Relaxed structures: CoNi3Ga4Ge4

A uniaxial stress strained CoNi3Ga4Ge4 along [110]. Positive strain is tensile. Indices refer to the conventional cell of the ordered crystal (I-42m). On the tetragonal axes of the simpler crystal in which Ni and Co aren't told apart, [110] is of the type <100>. The atoms and the rest of the lattice relaxed, so that the only stress is the imposed one.

CoNi3Ga4Ge4 (I-42m), relaxed in r2SCAN+rVV10:
{"group": "I-42m", "cell": {"a": 5.6, "c": 10.864}, "sites": [["Co", "2a", 0, 0, 0], ["Ga", "8i", 0.2498, 0.2498, 0.1396], ["Ge", "8i", 0.2472, 0.2472, 0.8668], ["Ni", "2b", 0, 0, 0.5], ["Ni", "4c", 0, 0.5, 0]]}

CoNi3Ga4Ge4 (I-42m), -1.2% uniaxial strain along [110], relaxed in r2SCAN:
{"group": "Fmm2", "cell": {"a": 7.86, "b": 7.982, "c": 10.912}, "sites": [["Co", "4a", 0, 0, 0], ["Ga", "8c", 0, 0.2497, 0.8603], ["Ga", "8d", 0.2498, 0, 0.1398], ["Ge", "8c", 0, 0.2472, 0.1332], ["Ge", "8d", 0.2473, 0, 0.8668], ["Ni", "4a", 0, 0, 0.4998], ["Ni", "8b", 0.25, 0.25, 0.0001]]}

CoNi3Ga4Ge4 (I-42m), -1.2% uniaxial strain along [110], relaxed in PBEsol:
{"group": "Fmm2", "cell": {"a": 7.822, "b": 7.948, "c": 10.923}, "sites": [["Co", "4a", 0, 0, 0.9999], ["Ga", "8c", 0, 0.2497, 0.8599], ["Ga", "8d", 0.2497, 0, 0.1401], ["Ge", "8c", 0, 0.2474, 0.1336], ["Ge", "8d", 0.2475, 0, 0.8664], ["Ni", "4a", 0, 0, 0.4999], ["Ni", "8b", 0.25, 0.25, 0.0001]]}

CoNi3Ga4Ge4 (I-42m), -1.2% uniaxial strain along [110], relaxed in r2SCAN+rVV10:
{"group": "Fmm2", "cell": {"a": 7.825, "b": 7.947, "c": 10.891}, "sites": [["Co", "4a", 0, 0, 0], ["Ga", "8c", 0, 0.2498, 0.8601], ["Ga", "8d", 0.2499, 0, 0.1399], ["Ge", "8c", 0, 0.2473, 0.1335], ["Ge", "8d", 0.2474, 0, 0.8665], ["Ni", "4a", 0, 0, 0.4999], ["Ni", "8b", 0.25, 0.25, 0.0001]]}

CoNi3Ga4Ge4 (I-42m), -1.2% uniaxial strain along [110], relaxed in HSE06:
{"group": "Fmm2", "cell": {"a": 7.858, "b": 7.987, "c": 10.911}, "sites": [["Co", "4a", 0, 0, 0.9999], ["Ga", "8c", 0, 0.2497, 0.86], ["Ga", "8d", 0.2499, 0, 0.1401], ["Ge", "8c", 0, 0.246, 0.1322], ["Ge", "8d", 0.2462, 0, 0.8678], ["Ni", "4a", 0, 0, 0.4998], ["Ni", "8b", 0.25, 0.25, 0.0001]]}

CoNi3Ga4Ge4 (I-42m), -2.4% uniaxial strain along [110], relaxed in r2SCAN:
{"group": "Fmm2", "cell": {"a": 7.764, "b": 8.012, "c": 10.942}, "sites": [["Co", "4a", 0, 0, 0.9999], ["Ga", "8c", 0, 0.2498, 0.8599], ["Ga", "8d", 0.25, 0, 0.6402], ["Ge", "8c", 0, 0.2472, 0.1336], ["Ge", "8d", 0.2474, 0, 0.8664], ["Ni", "4a", 0, 0, 0.4997], ["Ni", "8b", 0.25, 0.25, 0.0001]]}

CoNi3Ga4Ge4 (I-42m), -2.4% uniaxial strain along [110], relaxed in PBEsol:
{"group": "Fmm2", "cell": {"a": 7.727, "b": 7.981, "c": 10.954}, "sites": [["Co", "4a", 0, 0, 0], ["Ga", "8c", 0, 0.2498, 0.8596], ["Ga", "8d", 0.25, 0, 0.6405], ["Ge", "8c", 0, 0.2473, 0.1339], ["Ge", "8d", 0.2475, 0, 0.8661], ["Ni", "4a", 0, 0, 0.4997], ["Ni", "8b", 0.25, 0.25, 0.0001]]}

CoNi3Ga4Ge4 (I-42m), -2.4% uniaxial strain along [110], relaxed in r2SCAN+rVV10:
{"group": "Fmm2", "cell": {"a": 7.73, "b": 7.976, "c": 10.921}, "sites": [["Co", "4a", 0, 0, 0], ["Ga", "8c", 0, 0.2499, 0.8597], ["Ga", "8d", 0.2499, 0, 0.6404], ["Ge", "8c", 0, 0.2473, 0.1339], ["Ge", "8d", 0.2474, 0, 0.8661], ["Ni", "4a", 0, 0, 0.4997], ["Ni", "8b", 0.25, 0.25, 0.0001]]}

CoNi3Ga4Ge4 (I-42m), -2.4% uniaxial strain along [110], relaxed in HSE06:
{"group": "Fmm2", "cell": {"a": 7.763, "b": 8.019, "c": 10.937}, "sites": [["Co", "4a", 0, 0, 0], ["Ga", "8c", 0, 0.2497, 0.8596], ["Ga", "8d", 0.2499, 0, 0.6404], ["Ge", "8c", 0, 0.246, 0.1325], ["Ge", "8d", 0.2463, 0, 0.8675], ["Ni", "4a", 0, 0, 0.4997], ["Ni", "8b", 0.25, 0.25, 0.0001]]}

CoNi3Ga4Ge4 (I-42m), -3.6% uniaxial strain along [110], relaxed in r2SCAN:
{"group": "Fmm2", "cell": {"a": 7.669, "b": 8.044, "c": 10.977}, "sites": [["Co", "4a", 0, 0, 0.9999], ["Ga", "8c", 0, 0.2499, 0.8595], ["Ga", "8d", 0.2498, 0, 0.6406], ["Ge", "8c", 0, 0.2472, 0.134], ["Ge", "8d", 0.2474, 0, 0.866], ["Ni", "4a", 0, 0, 0.4995], ["Ni", "8b", 0.25, 0.25, 0.0002]]}

CoNi3Ga4Ge4 (I-42m), -3.6% uniaxial strain along [110], relaxed in PBEsol:
{"group": "Fmm2", "cell": {"a": 7.632, "b": 8.014, "c": 10.989}, "sites": [["Co", "4a", 0, 0, 0.9999], ["Ga", "8c", 0, 0.2498, 0.8592], ["Ga", "8d", 0.2499, 0, 0.6409], ["Ge", "8c", 0, 0.2474, 0.1343], ["Ge", "8d", 0.2476, 0, 0.8657], ["Ni", "4a", 0, 0, 0.4996], ["Ni", "8b", 0.25, 0.25, 0.0001]]}

CoNi3Ga4Ge4 (I-42m), -3.6% uniaxial strain along [110], relaxed in r2SCAN+rVV10:
{"group": "Fmm2", "cell": {"a": 7.635, "b": 8.007, "c": 10.958}, "sites": [["Co", "4a", 0, 0, 0.9999], ["Ga", "8c", 0, 0.2499, 0.8593], ["Ga", "8d", 0.2498, 0, 0.6408], ["Ge", "8c", 0, 0.2473, 0.1344], ["Ge", "8d", 0.2475, 0, 0.8656], ["Ni", "4a", 0, 0, 0.4996], ["Ni", "8b", 0.25, 0.25, 0.0001]]}

CoNi3Ga4Ge4 (I-42m), -3.6% uniaxial strain along [110], relaxed in HSE06:
{"group": "Fmm2", "cell": {"a": 7.667, "b": 8.054, "c": 10.966}, "sites": [["Co", "4a", 0, 0, 0.0001], ["Ga", "8c", 0, 0.2498, 0.8593], ["Ga", "8d", 0.2496, 0, 0.6408], ["Ge", "8c", 0, 0.2459, 0.1329], ["Ge", "8d", 0.2464, 0, 0.8671], ["Ni", "4a", 0, 0, 0.4995], ["Ni", "8b", 0.25, 0.25, 0.0001]]}

CoNi3Ga4Ge4 (I-42m), -3.6% uniaxial strain along [110], other dimensions held, relaxed in r2SCAN:
{"group": "Fmm2", "cell": {"a": 7.669, "b": 7.955, "c": 10.884}, "sites": [["Co", "4a", 0, 0, 0], ["Ga", "8c", 0, 0.2499, 0.8594], ["Ga", "8d", 0.2499, 0, 0.6407], ["Ge", "8c", 0, 0.2473, 0.1343], ["Ge", "8d", 0.2475, 0, 0.8657], ["Ni", "4a", 0, 0, 0.4997], ["Ni", "8b", 0.25, 0.25, 0.0001]]}

CoNi3Ga4Ge4 (I-42m), -3.6% uniaxial strain along [110], other dimensions held, relaxed in PBEsol:
{"group": "Fmm2", "cell": {"a": 7.632, "b": 7.917, "c": 10.896}, "sites": [["Co", "4a", 0, 0, 0], ["Ga", "8c", 0, 0.2499, 0.8591], ["Ga", "8d", 0.2499, 0, 0.641], ["Ge", "8c", 0, 0.2474, 0.1347], ["Ge", "8d", 0.2476, 0, 0.8653], ["Ni", "4a", 0, 0, 0.4997], ["Ni", "8b", 0.25, 0.25, 0.0001]]}

CoNi3Ga4Ge4 (I-42m), -3.6% uniaxial strain along [110], other dimensions held, relaxed in r2SCAN+rVV10:
{"group": "Fmm2", "cell": {"a": 7.635, "b": 7.92, "c": 10.864}, "sites": [["Co", "4a", 0, 0, 0], ["Ga", "8c", 0, 0.2499, 0.8592], ["Ga", "8d", 0.2499, 0, 0.6408], ["Ge", "8c", 0, 0.2474, 0.1346], ["Ge", "8d", 0.2476, 0, 0.8654], ["Ni", "4a", 0, 0, 0.4997], ["Ni", "8b", 0.25, 0.25, 0.0001]]}

CoNi3Ga4Ge4 (I-42m), -3.6% uniaxial strain along [110], other dimensions held, relaxed in HSE06:
{"group": "Fmm2", "cell": {"a": 7.667, "b": 7.953, "c": 10.887}, "sites": [["Co", "4a", 0, 0, 0.0001], ["Ga", "8c", 0, 0.2499, 0.8591], ["Ga", "8d", 0.2496, 0, 0.6409], ["Ge", "8c", 0, 0.2461, 0.1333], ["Ge", "8d", 0.2465, 0, 0.8667], ["Ni", "4a", 0, 0, 0.4996], ["Ni", "8b", 0.25, 0.25, 0.0001]]}
